Relaxed crystal structures

NaNbSe2 (P63/mmc), relaxed in HSE06+D3:
{"group": "P6_3/mmc", "cell": {"a": 3.468, "c": 14.508}, "sites": [["Na", "2a", 0, 0, 0], ["Nb", "2d", "2/3", "1/3", 0.25], ["Se", "4f", "1/3", "2/3", 0.1374]]}

KNbSe2 (P63/mmc), relaxed in HSE06+D3:
{"group": "P6_3/mmc", "cell": {"a": 3.509, "c": 15.966}, "sites": [["K", "2a", 0, 0, 0], ["Nb", "2b", 0, 0, 0.25], ["Se", "4f", "1/3", "2/3", 0.1487]]}

Li2NbSe2Br (P63/mmc), relaxed in HSE06+D3:
{"group": "P6_3/mmc", "cell": {"a": 3.492, "c": 19.369}, "sites": [["Br", "2a", 0, 0, 0], ["Li", "4f", "1/3", "2/3", 0.0809], ["Se", "4f", "2/3", "1/3", 0.1657], ["Nb", "2c", "1/3", "2/3", 0.25]]}

Li2NbSe2Br (P-6m2), relaxed in HSE06+D3:
{"group": "P-6m2", "cell": {"a": 3.489, "c": 9.694}, "sites": [["Nb", "1a", 0, 0, 0], ["Se", "2h", "1/3", "2/3", 0.1685], ["Li", "2g", 0, 0, 0.3378], ["Br", "1f", "2/3", "1/3", 0.5]]}

Li4NbSe2Br3 (P-6m2), relaxed in HSE06+D3:
{"group": "P-6m2", "cell": {"a": 3.564, "c": 15.908}, "sites": [["Nb", "1a", 0, 0, 0], ["Se", "2h", "1/3", "2/3", 0.1013], ["Li", "2g", 0, 0, 0.2038], ["Br", "2i", "2/3", "1/3", 0.3012], ["Li", "2h", "1/3", "2/3", 0.4002], ["Br", "1b", 0, 0, 0.5]]}

NbOBr2 (C2), relaxed in HSE06+D3:
{"group": "C2", "cell": {"a": 13.649, "b": 3.854, "c": 6.947, "beta": 105.56}, "sites": [["Nb", "4c", -0.0005, 0.04, 0.214], ["O", "4c", -0.0012, 0.5057, 0.2218], ["Br", "4c", 0.1577, 0.0009, 0.0852], ["Br", "4c", 0.1342, -0.0054, 0.5694]]}

RbNbSe2 (P63/mmc), relaxed in HSE06+D3:
{"group": "P6_3/mmc", "cell": {"a": 3.526, "c": 16.573}, "sites": [["Rb", "2a", 0, 0, 0], ["Nb", "2b", 0, 0, 0.25], ["Se", "4f", "1/3", "2/3", 0.1528]]}

Li2NbSe2Br (R-3m), relaxed in HSE06+D3:
{"group": "R-3m", "cell": {"a": 3.493, "c": 57.996}, "sites": [["Li", "3a", 0, 0, 0], ["Li", "3b", 0, 0, 0.5], ["Li", "6c", 0, 0, 0.1122], ["Nb", "6c", 0, 0, 0.0557], ["Se", "6c", 0, 0, 0.361], ["Se", "6c", 0, 0, 0.4172], ["Br", "6c", 0, 0, 0.1941]]}
